Relaxed crystal structures

HfMnH3 (Cmcm), relaxed in r2SCAN:
{"group": "Cmcm", "cell": {"a": 3.433, "b": 10.561, "c": 4.36}, "sites": [["Hf", "4c", 0, 0.1253, 0.25], ["Mn", "4c", 0, 0.4205, 0.25], ["H", "4c", 0, 0.9184, 0.25], ["H", "8f", 0, 0.3077, 0.4994]]}

LaMnGe3 (I4mm), relaxed in r2SCAN:
{"group": "I4mm", "cell": {"a": 4.496, "c": 9.973}, "sites": [["La", "2a", 0, 0, 0], ["Mn", "2a", 0, 0, 0.6666], ["Ge", "2a", 0, 0, 0.4264], ["Ge", "4b", 0, 0.5, 0.264]]}

LaMnGe3 (P63/mmc), relaxed in r2SCAN:
{"group": "P6_3/mmc", "cell": {"a": 6.234, "c": 5.967}, "sites": [["La", "2d", "1/3", "2/3", 0.75], ["Mn", "2a", 0, 0, 0], ["Ge", "6h", 0.1959, 0.3918, 0.25]]}

MnOsIr3 (Cm), relaxed in r2SCAN:
{"group": "Cm", "cell": {"a": 8.537, "b": 3.825, "c": 6.059, "beta": 135.14}, "sites": [["Mn", "2a", 0, 0, 0], ["Os", "2a", 0.3978, 0, 0.2022], ["Ir", "2a", 0.6056, 0, 0.8019], ["Ir", "2a", 0.1964, 0, 0.5963], ["Ir", "2a", 0.7968, 0, 0.3961]]}

MnRuOs3 (Cmcm), relaxed in r2SCAN:
{"group": "Cmcm", "cell": {"a": 2.718, "b": 23.305, "c": 4.301}, "sites": [["Mn", "4c", 0, 0.8665, 0.25], ["Ru", "4c", 0, 0.0665, 0.25], ["Os", "4c", 0, 0.2673, 0.25], ["Os", "4c", 0, 0.4663, 0.25], ["Os", "4c", 0, 0.6668, 0.25]]}

Re3MnRu (C2/m), relaxed in r2SCAN:
{"group": "C2/m", "cell": {"a": 23.311, "b": 2.771, "c": 4.394, "beta": 91.34}, "sites": [["Re", "4i", 0.1319, 0, 0.2357], ["Re", "4i", 0.2667, 0, 0.7522], ["Re", "4i", 0.3364, 0, 0.2611], ["Mn", "4i", 0.4654, 0, 0.7722], ["Ru", "4i", 0.0615, 0, 0.7215]]}

MnRuOs3 (Pmma), relaxed in r2SCAN:
{"group": "Pmma", "cell": {"a": 4.311, "b": 2.741, "c": 23.273}, "sites": [["Ru", "2e", 0.25, 0, 0.9672], ["Mn", "2f", 0.25, 0.5, 0.063], ["Ru", "2e", 0.25, 0, 0.1616], ["Os", "2f", 0.25, 0.5, 0.2617], ["Os", "2e", 0.25, 0, 0.3642], ["Os", "2f", 0.25, 0.5, 0.4659], ["Os", "2e", 0.25, 0, 0.5676], ["Os", "2f", 0.25, 0.5, 0.6698], ["Os", "2e", 0.25, 0, 0.7708], ["Mn", "2f", 0.25, 0.5, 0.8683]]}

MnRuOs3 (P2/m), relaxed in r2SCAN:
{"group": "P2/m", "cell": {"a": 4.686, "b": 2.736, "c": 21.562, "beta": 90.4}, "sites": [["Mn", "2m", 0.3108, 0, 0.0515], ["Ru", "2n", 0.8081, 0.5, 0.0487], ["Mn", "2m", 0.6579, 0, 0.1496], ["Ru", "2n", 0.1525, 0.5, 0.1499], ["Os", "2m", 0.3261, 0, 0.249], ["Os", "2n", 0.8241, 0.5, 0.25], ["Os", "2m", 0.6607, 0, 0.3492], ["Os", "2n", 0.1619, 0.5, 0.3495], ["Os", "2m", 0.3315, 0, 0.4494], ["Os", "2n", 0.8308, 0.5, 0.4498]]}
